Relaxed surfaces of Ag8Te (P4/nmm)

Miller indices refer to the conventional cell with roughly a = 4.2 Å, c = 19.9 Å. A slab's termination, or an adsorbate's site, needn't be the most stable one. Unless it was free, the lattice is the bulk crystal's, which may come from another functional.

A (001) slab (32 Ag and 4 Te atoms), relaxed in r2SCAN+rVV10 with the first 20 atoms held:
36
Lattice="5.8616 0 0 0 5.8616 0 0 0 34.4722" pbc="T T F"
Ag 0 0 13.28
Ag 2.931 0 13.28
Ag 0 2.931 13.28
Ag 2.931 2.931 13.28
Ag 1.465 1.465 15.27
Ag 4.396 1.465 15.272
Ag 1.465 4.396 15.272
Ag 4.396 4.396 15.27
Ag 0 0 17.261
Ag 2.931 0 17.261
Ag 0 2.931 17.261
Ag 2.931 2.931 17.261
Ag 1.465 1.465 19.246
Ag 4.396 1.465 19.244
Ag 1.465 4.396 19.244
Ag 4.396 4.396 19.246
Ag 0 0 21.229
Ag 2.931 0 21.229
Ag 0 2.931 21.229
Ag 2.931 2.931 21.229
Te 4.396 4.396 7.383
Ag 0.022 0.022 9.196
Ag 2.909 0.022 9.196
Ag 0.022 2.909 9.196
Ag 2.909 2.909 9.196
Te 4.396 1.465 11.26
Te 1.465 4.396 11.26
Ag 1.465 1.465 23.204
Ag 4.396 1.465 23.207
Ag 1.465 4.396 23.207
Ag 4.396 4.396 23.257
Ag 2.97 2.97 25.218
Ag 5.822 2.97 25.218
Ag 2.97 5.822 25.218
Ag 5.822 5.822 25.218
Te 1.465 1.465 26.989

A (116) slab (80 Ag and 10 Te atoms), relaxed in r2SCAN+rVV10 with the first 34 atoms held:
90
Lattice="5.8616 0 0 0 26.6856 0 0 0 25.4224" pbc="T T F"
Ag 0 18.521 10.712
Ag 2.931 18.521 10.712
Ag 1.465 20.983 10.92
Ag 4.396 20.984 10.922
Ag 0 23.447 11.131
Ag 2.931 23.447 11.131
Te 4.396 25.964 11.387
Ag 0 1.755 11.609
Ag 2.931 1.755 11.609
Te 4.396 4.232 11.83
Ag 0 6.748 12.087
Ag 2.931 6.748 12.087
Ag 1.465 9.212 12.297
Ag 4.396 9.211 12.296
Ag 0 11.674 12.506
Ag 2.931 11.674 12.506
Ag 1.465 14.133 12.712
Ag 4.396 14.131 12.711
Ag 0 16.59 12.916
Ag 2.931 16.59 12.916
Ag 1.465 19.053 13.126
Ag 4.396 19.052 13.125
Ag 0 21.516 13.335
Ag 2.931 21.516 13.335
Te 1.465 24.033 13.592
Ag 0 26.509 13.813
Ag 2.931 26.509 13.813
Te 1.465 2.3 14.035
Ag 0 4.817 14.292
Ag 2.931 4.817 14.292
Ag 1.465 7.28 14.501
Ag 4.396 7.281 14.502
Ag 0 9.743 14.711
Ag 2.931 9.743 14.711
Te 4.396 8.548 7.31
Ag 0.053 10.782 7.712
Ag 2.878 10.783 7.712
Ag 1.466 13.161 7.948
Ag 4.397 13.174 7.929
Ag 0.005 15.581 8.127
Ag 2.926 15.581 8.127
Ag 1.465 18.014 8.32
Ag 4.396 18.006 8.31
Ag 2.936 20.446 8.522
Ag 5.857 20.446 8.522
Ag 1.465 22.899 8.734
Ag 4.396 22.916 8.736
Te 1.466 1.371 9.027
Ag 0.076 25.361 9.028
Ag 2.855 25.361 9.027
Ag 2.937 3.681 9.42
Ag 5.852 3.68 9.418
Ag 4.396 6.259 9.411
Te 1.465 6.192 9.467
Ag 0 8.724 9.842
Ag 2.93 8.724 9.841
Ag 1.465 11.174 10.132
Ag 4.396 11.172 10.137
Ag 2.939 13.628 10.327
Ag 5.853 13.628 10.327
Ag 1.466 16.068 10.524
Ag 4.396 16.088 10.524
Ag 1.465 12.176 14.898
Ag 4.396 12.196 14.898
Ag 0.008 14.636 15.095
Ag 2.922 14.636 15.095
Ag 1.465 17.092 15.285
Ag 4.396 17.09 15.29
Ag 0 19.54 15.581
Ag 2.931 19.54 15.581
Ag 1.466 22.005 16.011
Te 4.396 22.072 15.956
Ag 0.009 24.584 16.005
Ag 2.925 24.583 16.002
Te 4.396 0.208 16.395
Ag 3.006 2.903 16.395
Ag 5.786 2.903 16.395
Ag 1.465 5.348 16.687
Ag 4.396 5.366 16.689
Ag 0.005 7.818 16.9
Ag 2.926 7.818 16.901
Ag 4.396 10.25 17.102
Ag 1.465 10.258 17.112
Ag 2.935 12.683 17.295
Ag 5.857 12.683 17.295
Ag 1.465 15.09 17.493
Ag 4.396 15.104 17.474
Ag 2.983 17.481 17.711
Ag 5.809 17.482 17.711
Te 1.466 19.716 18.113

A (102) slab (48 Ag and 6 Te atoms), relaxed in r2SCAN+rVV10 with the first 20 atoms held:
54
Lattice="4.1448 0 0 0 21.7166 0 0 0 25.8555" pbc="T T F"
Ag 2.072 0.508 10.994
Ag 0 11.457 11.031
Ag 2.072 6.903 11.392
Ag 0 17.76 11.392
Ag 0 2.349 11.754
Ag 2.072 13.296 11.791
Ag 2.072 19.595 12.15
Te 0 8.76 12.159
Te 2.072 4.255 12.541
Ag 0 15.136 12.551
Ag 2.072 10.666 12.946
Ag 0 21.435 12.91
Ag 0 6.112 13.308
Ag 2.072 16.971 13.308
Ag 2.072 1.558 13.669
Ag 0 12.507 13.707
Ag 0 18.804 14.065
Ag 2.072 14.345 14.466
Ag 2.072 20.643 14.825
Ag 0 9.875 14.862
Ag 0 13.209 7.367
Ag 0 19.362 7.711
Te 0 10.39 8.092
Ag 2.072 14.936 8.061
Ag 2.072 21.153 8.392
Te 2.072 5.827 8.52
Ag 0 16.693 8.706
Ag 0 1.2 9.121
Ag 2.072 12.248 9.102
Ag 0 7.643 9.243
Ag 2.072 18.486 9.414
Ag 2.072 2.995 9.564
Ag 0 14.121 9.948
Ag 2.072 9.556 10
Ag 0 4.832 10.219
Ag 0 20.345 10.286
Ag 2.072 15.95 10.68
Ag 0 3.483 14.729
Ag 0 16.171 15.193
Ag 2.072 5.462 15.314
Ag 0 0.782 15.592
Ag 2.072 11.738 15.561
Ag 2.072 18.002 15.923
Te 0 7.124 16.262
Ag 0 13.637 16.421
Te 2.072 2.637 16.612
Ag 2.072 9.099 16.581
Ag 0 19.871 16.743
Ag 2.072 15.441 17.148
Ag 0 10.977 17.412
Ag 2.072 21.648 17.444
Ag 0 17.224 17.817
Ag 2.072 12.759 18.106
Ag 2.072 19.027 18.47

A (116) slab (80 Ag and 10 Te atoms), relaxed in r2SCAN+rVV10 with the first 32 atoms held:
90
Lattice="5.8616 0 0 0 26.6856 0 0 0 25.2009" pbc="T T F"
Ag 0 20.453 10.712
Ag 2.931 20.453 10.712
Ag 1.465 22.916 10.922
Ag 4.396 22.915 10.92
Ag 0 25.378 11.131
Ag 2.931 25.378 11.131
Te 1.465 1.21 11.387
Ag 0 3.686 11.609
Ag 2.931 3.686 11.609
Te 1.465 6.163 11.83
Ag 0 8.68 12.087
Ag 2.931 8.68 12.087
Ag 1.465 11.142 12.296
Ag 4.396 11.143 12.297
Ag 0 13.605 12.506
Ag 2.931 13.605 12.506
Ag 1.465 16.063 12.711
Ag 4.396 16.064 12.712
Ag 0 18.521 12.916
Ag 2.931 18.521 12.916
Ag 1.465 20.983 13.125
Ag 4.396 20.984 13.126
Ag 0 23.447 13.335
Ag 2.931 23.447 13.335
Te 4.396 25.964 13.592
Ag 0 1.755 13.813
Ag 2.931 1.755 13.813
Te 4.396 4.232 14.035
Ag 0 6.748 14.292
Ag 2.931 6.748 14.292
Ag 1.465 9.212 14.502
Ag 4.396 9.211 14.501
Te 1.465 11.267 5.697
Ag 0 9.638 7.253
Ag 2.931 9.638 7.253
Ag 2.964 12.534 7.714
Ag 5.828 12.534 7.714
Ag 1.465 14.992 7.957
Ag 4.396 14.982 7.964
Ag 2.933 17.425 8.135
Ag 5.86 17.425 8.135
Ag 1.465 19.88 8.32
Ag 4.396 19.884 8.34
Ag 0.009 22.349 8.527
Ag 2.922 22.349 8.527
Ag 1.465 24.831 8.74
Ag 4.396 24.817 8.736
Ag 3.01 0.607 9.043
Ag 5.782 0.607 9.043
Te 4.396 3.326 9.017
Te 4.396 8.158 8.999
Ag 2.946 5.647 9.501
Ag 5.846 5.647 9.501
Ag 0.03 10.565 9.934
Ag 2.901 10.565 9.934
Ag 1.465 13.022 10.12
Ag 4.396 13.035 10.085
Ag 0.009 15.509 10.334
Ag 2.921 15.509 10.334
Ag 1.465 17.997 10.527
Ag 4.396 17.975 10.526
Ag 0.008 11.675 14.69
Ag 2.923 11.675 14.69
Ag 1.465 14.132 14.892
Ag 4.396 14.106 14.898
Ag 2.944 16.57 15.089
Ag 5.848 16.57 15.089
Ag 1.465 19.034 15.293
Ag 4.396 19.039 15.292
Ag 2.97 21.494 15.629
Ag 5.822 21.494 15.629
Te 1.465 23.863 15.772
Ag 0.044 26.422 15.892
Ag 2.887 26.422 15.892
Te 1.465 2.083 16.377
Ag 0.078 4.805 16.393
Ag 2.853 4.805 16.393
Ag 1.465 7.269 16.686
Ag 4.396 7.253 16.683
Ag 2.936 9.721 16.887
Ag 5.856 9.721 16.887
Ag 1.465 12.138 17.106
Ag 4.396 12.149 17.083
Ag 0.001 14.559 17.291
Ag 2.93 14.559 17.291
Ag 1.465 16.96 17.455
Ag 4.396 16.955 17.484
Ag 0.063 19.321 17.731
Ag 2.868 19.321 17.731
Te 4.396 21.502 18.13

A (213) slab (96 Ag and 12 Te atoms), relaxed in r2SCAN+rVV10 with the first 38 atoms held:
108
Lattice="9.2681 0 0 -1.8536 20.8282 0 0 0 24.9518" pbc="T T F"
Ag 4.634 3.149 10.606
Ag 0 19.906 10.773
Ag 6.488 15.822 10.942
Ag 2.78 5.314 10.969
Ag 0 1.236 11.136
Ag 3.707 11.651 11.136
Ag 0.927 7.481 11.33
Ag 4.634 17.987 11.304
Ag 7.414 3.397 11.5
Te 1.854 13.835 11.493
Te 8.341 9.715 11.672
Ag 2.78 20.154 11.666
Ag 0 16.07 11.836
Ag 5.561 5.563 11.861
Ag 2.78 1.486 12.029
Ag 6.488 11.899 12.029
Ag 3.707 7.728 12.223
Ag 7.414 18.236 12.197
Ag 0.927 3.644 12.393
Ag 5.561 20.401 12.559
Ag 2.78 16.317 12.729
Ag 8.341 5.809 12.755
Ag 5.561 1.731 12.923
Ag 0 12.146 12.922
Ag 6.488 7.975 13.116
Ag 0.927 18.482 13.091
Ag 3.707 3.891 13.286
Te 7.414 14.33 13.279
Te 4.634 10.21 13.459
Ag -0.927 20.648 13.452
Ag 1.854 6.058 13.648
Ag 5.561 16.564 13.622
Ag 8.341 1.98 13.815
Ag 2.78 12.394 13.816
Ag 0 8.223 14.009
Ag 3.707 18.731 13.983
Ag 6.488 4.139 14.179
Ag 3.707 0.068 14.345
Ag 7.488 18.974 7.416
Ag 1.023 4.26 7.592
Ag 7.48 0.259 7.719
Te 6.615 8.232 7.716
Te 0.228 12.807 7.662
Ag 8.498 6.329 7.824
Ag 4.809 14.845 7.801
Ag 2.963 16.983 7.929
Ag 5.617 2.377 8.044
Ag 0.952 19.109 8.182
Ag 3.749 4.501 8.345
Ag 0.982 0.563 8.439
Ag 7.813 10.635 8.509
Ag 1.898 6.661 8.636
Ag 2.829 13.019 8.639
Ag 7.571 14.657 8.714
Ag 5.664 17.268 8.683
Ag 8.349 2.684 8.811
Ag 0.984 15.324 8.978
Ag 3.711 19.459 8.968
Te 5.588 12.479 9.116
Ag 6.485 4.805 9.181
Ag 3.709 0.737 9.302
Ag 4.682 6.964 9.456
Ag -0.883 17.371 9.493
Te 2.7 9.095 9.718
Ag 1.885 2.843 9.755
Ag 6.51 19.651 9.933
Ag 0.836 11.368 10.046
Ag 0.003 5.035 10.139
Ag 3.773 15.532 10.218
Ag 6.485 0.978 10.282
Ag 5.609 9.579 10.257
Ag 7.403 7.23 10.396
Ag 1.849 17.715 10.432
Ag 4.639 6.33 14.52
Ag -0.915 16.815 14.556
Ag 1.856 2.239 14.669
Ag 2.715 8.513 14.734
Ag 0.879 14.466 14.695
Ag 6.484 19.01 14.813
Ag 5.652 12.677 14.906
Ag -0.022 4.394 15.019
Ag 6.456 0.374 15.197
Te 3.788 14.95 15.233
Ag 7.371 6.674 15.459
Ag 1.806 17.081 15.496
Ag 4.632 2.48 15.65
Te 0.899 11.566 15.836
Ag 0.003 19.24 15.771
Ag 2.777 4.586 15.984
Ag 5.503 8.721 15.973
Ag -0.008 0.533 16.141
Ag 8.185 9.388 16.237
Ag 0.823 6.777 16.269
Ag 3.659 11.026 16.313
Ag 4.59 17.384 16.315
Ag 7.943 13.41 16.443
Ag 7.359 2.654 16.513
Ag 2.739 19.544 16.607
Ag 5.535 4.936 16.769
Ag 2.724 0.839 16.908
Ag 3.525 7.062 17.023
Ag 7.257 17.716 17.128
Ag 0.861 2.958 17.232
Ag 1.679 9.2 17.151
Te -0.127 15.813 17.235
Te 6.26 11.238 17.29
Ag 5.465 19.785 17.36
Ag 8.268 5.071 17.536

A (214) slab (96 Ag and 12 Te atoms), relaxed in r2SCAN+rVV10 with the first 40 atoms held:
108
Lattice="9.2681 0 0 3.7072 21.3978 0 0 0 24.6863" pbc="T T F"
Ag 1.854 6.619 10.531
Ag 8.341 17.408 10.498
Ag 9.268 8.807 10.711
Ag 6.488 19.596 10.678
Ag 0.927 0.387 10.857
Ag 8.341 2.57 11.039
Ag 5.561 13.268 11.039
Ag 6.488 4.751 11.221
Te 3.707 15.474 11.212
Ag 4.634 6.939 11.401
Ag 11.122 17.729 11.367
Ag 9.268 19.919 11.546
Ag 2.78 9.128 11.58
Ag 3.707 0.708 11.726
Te 10.195 11.384 11.735
Ag 1.854 2.889 11.909
Ag 8.341 13.589 11.908
Ag 9.268 5.072 12.09
Ag 4.634 18.05 12.237
Ag 7.414 7.261 12.27
Ag 5.561 9.449 12.45
Ag 12.048 20.238 12.416
Ag 6.488 1.029 12.596
Ag 4.634 3.212 12.777
Ag 11.122 13.91 12.778
Ag 2.78 5.394 12.96
Te 9.268 16.116 12.951
Ag 10.195 7.581 13.14
Ag 7.414 18.372 13.106
Ag 8.341 9.77 13.319
Ag 5.561 20.561 13.285
Ag 9.268 1.35 13.465
Te 6.488 12.026 13.474
Ag 7.414 3.532 13.648
Ag 4.634 14.231 13.647
Ag 5.561 5.715 13.829
Ag 3.707 7.903 14.009
Ag 10.195 18.693 13.975
Ag 1.854 10.091 14.188
Ag 8.341 20.881 14.155
Ag 7.453 7.43 7.426
Ag 4.798 18.421 7.431
Te 11.35 14.235 7.462
Ag 12.131 20.535 7.561
Ag 6.585 1.321 7.706
Ag 4.688 3.453 7.883
Te 8.621 9.928 7.993
Ag 2.836 5.625 8.057
Ag 10.298 7.754 8.159
Ag 7.498 18.658 8.184
Ag 4.666 14.55 8.333
Ag 9.476 16.199 8.343
Ag 5.64 20.906 8.281
Ag 9.303 1.649 8.461
Ag 7.453 3.858 8.589
Ag 12.117 16.829 8.579
Ag 5.566 5.961 8.799
Ag 3.723 8.121 8.927
Ag 9.415 12.61 8.921
Ag 10.214 18.947 8.926
Te 7.307 14.536 9.114
Ag 8.351 21.192 9.071
Ag 2.76 1.976 9.28
Ag 0.913 4.125 9.441
Ag 8.358 6.257 9.716
Ag 5.674 17 9.677
Ag 6.51 8.488 9.829
Te 4.54 10.648 9.815
Ag 2.759 12.929 9.944
Ag 3.722 19.233 9.859
Ag 7.413 0.043 10.029
Ag 5.571 2.232 10.206
Ag 3.702 4.41 10.4
Ag 7.408 11.095 10.516
Ag 12.055 16.405 14.17
Ag 2.785 1.692 14.286
Ag 0.917 3.869 14.48
Ag 8.343 6.059 14.657
Ag 7.436 14.57 14.743
Ag 6.473 8.267 14.827
Te 5.654 16.852 14.871
Ag 3.685 19.011 14.857
Ag 4.521 10.499 15.009
Ag 11.105 21.243 14.97
Ag 5.575 1.977 15.246
Ag 3.728 4.126 15.407
Ag 1.844 6.307 15.616
Te 2.888 12.964 15.573
Ag 9.249 8.552 15.76
Ag 10.048 14.89 15.766
Ag 6.472 19.379 15.759
Ag 0.921 0.141 15.888
Ag 8.302 2.244 16.097
Ag 7.346 10.67 16.107
Ag 6.453 4.453 16.225
Ag 9.987 11.3 16.344
Ag 4.555 6.594 16.405
Ag 5.528 12.95 16.354
Ag 2.697 8.842 16.502
Ag 9.165 19.745 16.527
Ag 3.652 0.477 16.629
Te 10.842 17.572 16.693
Ag 1.8 2.649 16.804
Ag 9.171 4.781 16.98
Ag 7.332 6.965 17.125
Te 8.113 13.265 17.224
Ag 5.397 9.078 17.255
Ag 12.01 20.069 17.26

A (100) slab (80 Ag and 10 Te atoms), relaxed in r2SCAN+rVV10:
90
Lattice="4.1448 0 0 0 20.0722 0 0 0 33.0516" pbc="T T F"
Te 0 12.297 6.872
Ag 2.072 5.512 7.184
Ag 2.072 14.274 7.22
Ag 0 3.696 7.348
Ag 2.072 1.842 7.394
Ag 0 16.203 7.354
Ag 2.072 18.078 7.39
Ag 0 20.007 7.408
Te 2.072 7.995 8.588
Ag 0 9.981 8.631
Ag 2.072 11.995 8.984
Ag 0 5.958 9.204
Ag 0 14.108 9.257
Ag 2.072 3.888 9.403
Ag 2.072 16.089 9.402
Ag 0 1.889 9.476
Ag 0 18.058 9.466
Ag 2.072 20.013 9.458
Ag 2.072 9.726 10.852
Ag 2.072 6.086 11.174
Te 0 11.852 11.248
Ag 0 4.02 11.385
Ag 2.072 14.011 11.365
Ag 0 16.011 11.45
Ag 2.072 1.957 11.495
Ag 2.072 18.033 11.513
Ag 0 20.016 11.538
Te 2.072 8.088 13.226
Ag 0 6.051 13.345
Ag 2.072 4.07 13.398
Ag 0 10.031 13.365
Ag 0 13.973 13.416
Ag 0 2.02 13.497
Ag 2.072 15.974 13.486
Ag 0 18 13.543
Ag 2.072 20.041 13.548
Ag 2.072 6.086 15.42
Ag 2.072 9.99 15.429
Ag 2.072 2.055 15.492
Ag 0 4.086 15.453
Te 0 11.979 15.51
Ag 2.072 14.009 15.533
Ag 0 15.975 15.547
Ag 2.072 18 15.549
Ag 0 20.062 15.537
Ag 2.072 0.01 17.515
Ag 0 2.072 17.502
Ag 2.072 4.097 17.505
Ag 0 6.064 17.519
Te 2.072 8.093 17.542
Ag 0 10.082 17.622
Ag 0 13.986 17.632
Ag 2.072 15.986 17.598
Ag 0 18.017 17.559
Ag 0 0.031 19.503
Ag 2.072 2.072 19.508
Ag 0 4.098 19.566
Ag 2.072 6.099 19.636
Ag 2.072 18.052 19.554
Ag 2.072 10.041 19.687
Ag 2.072 14.021 19.707
Ag 0 16.002 19.654
Te 0 11.985 19.826
Ag 2.072 0.056 21.514
Ag 0 2.039 21.538
Ag 2.072 4.061 21.602
Ag 0 18.115 21.557
Ag 0 6.061 21.686
Ag 2.072 16.052 21.667
Te 2.072 8.22 21.804
Ag 0 13.986 21.877
Ag 0 10.347 22.199
Ag 0 0.059 23.593
Ag 2.072 2.014 23.586
Ag 0 3.983 23.649
Ag 0 16.185 23.649
Ag 2.072 18.183 23.576
Ag 2.072 5.964 23.795
Ag 2.072 14.114 23.848
Ag 0 8.077 24.067
Ag 2.072 10.091 24.421
Te 0 12.077 24.463
Ag 2.072 0.065 25.643
Ag 0 1.994 25.662
Ag 2.072 3.869 25.697
Ag 2.072 16.376 25.704
Ag 0 18.231 25.658
Ag 0 5.798 25.831
Ag 0 14.56 25.868
Te 2.072 7.775 26.179

A (111) slab (96 Ag and 12 Te atoms), relaxed in r2SCAN+rVV10 with the first 25 atoms held:
108
Lattice="5.8616 0 0 2.9308 20.285 0 0 0 32.9604" pbc="T T F"
Ag 2.931 0.693 14.737
Ag 5.862 0.693 14.737
Te 4.396 10.86 14.741
Ag 2.931 4.632 15.312
Ag 5.862 4.632 15.312
Ag 4.396 14.871 15.326
Ag 7.327 14.87 15.326
Ag 2.931 8.66 15.9
Ag 5.862 8.66 15.9
Ag 4.396 18.802 15.9
Ag 7.327 18.804 15.9
Ag 4.396 2.449 16.474
Ag 1.465 2.451 16.475
Ag 2.931 12.689 16.489
Ag 5.862 12.689 16.489
Te 4.396 6.461 17.06
Ag 2.931 16.628 17.064
Ag 5.862 16.628 17.064
Ag 2.931 0.269 17.637
Ag 5.862 0.269 17.637
Te 7.327 10.436 17.641
Ag 2.931 4.209 18.212
Ag 5.862 4.209 18.212
Ag 4.396 14.446 18.226
Ag 7.327 14.448 18.226
Te 4.386 11.827 6.974
Ag 4.396 20.001 7.508
Ag 7.328 19.989 7.514
Ag 2.878 13.841 8.08
Ag 5.915 13.82 8.089
Ag 2.94 17.767 8.512
Ag 5.853 17.77 8.512
Ag 2.936 1.58 9.082
Ag 5.858 1.581 9.082
Ag 5.797 11.029 9.192
Ag 2.931 11.057 9.167
Te 4.403 8.001 9.339
Ag 7.325 15.626 9.645
Ag 4.398 15.616 9.676
Ag 2.9 5.664 9.83
Ag 5.899 5.664 9.831
Ag 4.396 19.607 10.231
Ag 7.328 19.612 10.238
Ag 1.467 3.415 10.706
Ag 4.398 3.388 10.736
Ag 2.957 13.393 10.847
Ag 5.832 13.39 10.85
Ag 2.924 17.409 11.362
Ag 5.869 17.41 11.363
Te 7.319 10.889 11.455
Ag 2.928 8.059 11.646
Ag 5.867 8.054 11.652
Ag 2.917 1.155 11.888
Ag 5.877 1.156 11.888
Ag 2.979 5.128 12.539
Ag 5.817 5.128 12.54
Ag 4.396 15.202 12.513
Ag 7.327 15.202 12.523
Ag 4.396 19.219 13.032
Ag 7.328 19.232 13.033
Ag 1.466 2.898 13.62
Ag 4.397 2.888 13.597
Ag 2.89 12.969 13.616
Ag 5.906 12.968 13.618
Te 1.471 7.237 13.844
Ag 2.934 17.041 14.189
Ag 5.858 17.041 14.189
Ag 4.396 18.383 18.775
Ag 7.327 18.368 18.776
Ag 2.912 8.214 18.882
Ag 5.877 8.215 18.884
Ag 1.465 2.031 19.368
Ag 4.396 2.05 19.375
Ag 2.934 12.258 19.387
Ag 5.859 12.257 19.389
Te 1.464 5.913 19.94
Ag 2.936 16.216 19.936
Ag 5.857 16.216 19.936
Ag 2.926 20.119 20.495
Ag 5.867 20.117 20.494
Te 4.393 10.088 20.572
Ag 4.397 14.015 21.096
Ag 7.327 14.025 21.076
Ag 2.974 3.867 21.178
Ag 5.817 3.866 21.177
Ag 4.396 17.928 21.673
Ag 7.327 17.955 21.678
Ag 1.466 1.63 22.178
Ag 4.396 1.646 22.213
Te 4.395 6.766 22.167
Ag 2.911 11.757 22.318
Ag 5.882 11.751 22.32
Ag 2.912 15.832 22.831
Ag 5.881 15.832 22.831
Ag 2.922 8.911 23.101
Ag 5.879 8.899 23.112
Ag 2.941 19.645 23.347
Ag 5.853 19.645 23.347
Ag 7.326 13.622 23.847
Ag 4.397 13.675 23.849
Ag 2.97 3.376 23.976
Ag 5.826 3.369 23.975
Ag 2.865 6.219 24.282
Ag 5.9 6.206 24.295
Te 7.328 10.684 24.588
Ag 1.468 1.147 24.938
Ag 4.396 1.104 24.949
Te 1.464 4.658 25.987

A (115) slab (80 Ag and 10 Te atoms), relaxed in r2SCAN+rVV10 with the first 18 atoms held:
90
Lattice="5.8616 0 0 2.9308 24.8523 0 0 0 23.9352" pbc="T T F"
Ag 2.931 1.361 11.934
Ag 5.862 1.361 11.934
Ag 4.396 23.741 11.943
Ag 7.327 23.742 11.944
Te 4.396 3.891 11.967
Ag 2.931 6.378 11.968
Ag 5.862 6.378 11.968
Te 4.396 8.864 11.969
Ag 2.931 11.394 12.001
Ag 5.862 11.394 12.001
Ag 4.396 13.865 11.991
Ag 7.327 13.867 11.992
Ag 2.931 16.337 11.981
Ag 5.862 16.337 11.981
Ag 4.396 18.803 11.967
Ag 7.327 18.804 11.968
Ag 2.931 21.27 11.954
Ag 5.862 21.27 11.954
Te 4.395 7.717 6.893
Te 4.398 12.648 6.897
Ag 1.464 2.366 7.307
Ag 4.396 2.356 7.294
Ag 2.885 14.951 7.285
Ag 5.909 14.951 7.285
Ag 4.397 17.369 7.307
Ag 7.328 17.354 7.326
Ag 2.926 19.799 7.287
Ag 5.867 19.799 7.287
Ag 4.397 22.25 7.266
Ag 7.327 22.261 7.269
Ag 2.935 24.719 7.27
Ag 5.857 24.72 7.271
Ag 3.021 4.847 7.359
Ag 5.77 4.847 7.356
Ag 2.99 10.113 7.366
Ag 5.805 10.111 7.362
Ag 2.998 8.062 9.404
Ag 5.793 8.063 9.402
Ag 2.975 13.063 9.546
Ag 5.819 13.064 9.546
Ag 1.465 0.611 9.606
Ag 4.396 0.609 9.604
Ag 2.91 3.104 9.637
Ag 5.88 3.105 9.637
Te 1.463 5.719 9.596
Te 1.464 10.625 9.629
Ag 2.939 18.046 9.645
Ag 5.854 18.046 9.645
Ag 4.396 20.528 9.62
Ag 7.327 20.511 9.623
Ag 2.93 22.982 9.609
Ag 5.863 22.982 9.609
Ag 4.396 15.555 9.665
Ag 7.328 15.55 9.658
Te 1.466 2.13 14.306
Te 1.467 7.036 14.34
Ag 2.912 9.651 14.298
Ag 5.882 9.651 14.298
Ag 1.466 12.144 14.329
Ag 4.396 12.146 14.331
Ag 2.932 14.625 14.327
Ag 5.86 14.625 14.326
Ag 4.396 17.097 14.312
Ag 7.327 17.08 14.315
Ag 2.923 19.561 14.291
Ag 5.869 19.562 14.291
Ag 4.396 22.057 14.277
Ag 7.327 22.053 14.27
Ag 5.904 24.544 14.39
Ag 8.748 24.545 14.389
Ag 2.999 4.692 14.533
Ag 5.795 4.693 14.531
Ag 2.988 2.644 16.573
Ag 5.802 2.642 16.569
Ag 3.022 7.909 16.579
Ag 5.771 7.908 16.576
Ag 1.467 10.389 16.628
Ag 4.396 10.399 16.642
Ag 2.936 17.809 16.648
Ag 5.856 17.809 16.648
Ag 7.326 20.238 16.628
Ag 4.396 20.254 16.609
Ag 2.977 22.657 16.65
Ag 5.814 22.656 16.65
Ag 2.927 12.889 16.665
Ag 5.866 12.888 16.664
Ag 4.396 15.347 16.667
Ag 7.326 15.357 16.67
Te 4.394 0.107 17.038
Te 4.397 5.038 17.042

A (112) slab (64 Ag and 8 Te atoms), relaxed in r2SCAN+rVV10 with the first 26 atoms held:
72
Lattice="5.8616 0 0 0 20.9105 0 0 0 25.6533" pbc="T T F"
Te 1.465 5.651 10.857
Ag 0 11.898 11.155
Ag 2.931 11.898 11.155
Ag 1.465 18.034 11.42
Ag 4.396 18.036 11.42
Ag 0 3.261 11.685
Ag 2.931 3.261 11.685
Te 4.396 9.508 11.983
Ag 0 15.72 12.27
Ag 2.931 15.72 12.27
Ag 1.465 0.94 12.534
Ag 4.396 0.938 12.534
Ag 0 7.169 12.827
Ag 2.931 7.169 12.827
Ag 1.465 13.398 13.119
Ag 4.396 13.4 13.12
Ag 0 19.529 13.383
Ag 2.931 19.529 13.383
Te 4.396 4.83 13.67
Ag 0 11.077 13.968
Ag 2.931 11.077 13.968
Ag 1.465 17.214 14.234
Ag 4.396 17.213 14.233
Ag 0 2.44 14.499
Ag 2.931 2.44 14.499
Te 1.465 8.686 14.796
Ag 1.466 15.029 7.659
Ag 4.397 15.011 7.674
Te 4.399 6.289 7.831
Ag 2.932 0.269 7.896
Ag 5.861 0.269 7.896
Ag 2.97 12.719 8.379
Ag 5.824 12.719 8.379
Ag 1.466 18.857 8.582
Ag 4.397 18.852 8.582
Ag 2.953 3.974 8.721
Ag 5.841 3.973 8.722
Te 1.467 10.424 8.991
Ag 0.002 16.599 9.449
Ag 2.929 16.599 9.449
Ag 2.947 8.029 9.645
Ag 1.466 1.809 9.717
Ag 4.396 1.763 9.749
Ag 5.845 8.03 9.663
Ag 1.466 14.244 10.367
Ag 4.397 14.224 10.359
Ag 0.005 20.336 10.598
Ag 2.927 20.336 10.599
Ag 4.395 5.667 10.682
Ag 4.397 8.671 14.971
Ag 0.004 14.912 15.055
Ag 2.926 14.912 15.055
Ag 1.465 0.094 15.286
Ag 4.396 0.114 15.294
Ag 1.465 12.529 15.936
Ag 4.396 12.575 15.904
Ag 2.947 6.308 15.99
Ag 5.846 6.309 16.008
Ag 0.002 18.65 16.204
Ag 2.929 18.65 16.204
Te 1.464 3.914 16.662
Ag 2.951 10.365 16.931
Ag 5.84 10.364 16.933
Ag 1.465 16.392 17.072
Ag 4.396 16.397 17.071
Ag 2.968 1.619 17.275
Ag 5.823 1.619 17.275
Te 4.394 8.049 17.822
Ag 2.932 14.069 17.757
Ag 5.86 14.069 17.757
Ag 1.465 20.22 17.994
Ag 4.396 20.237 17.979
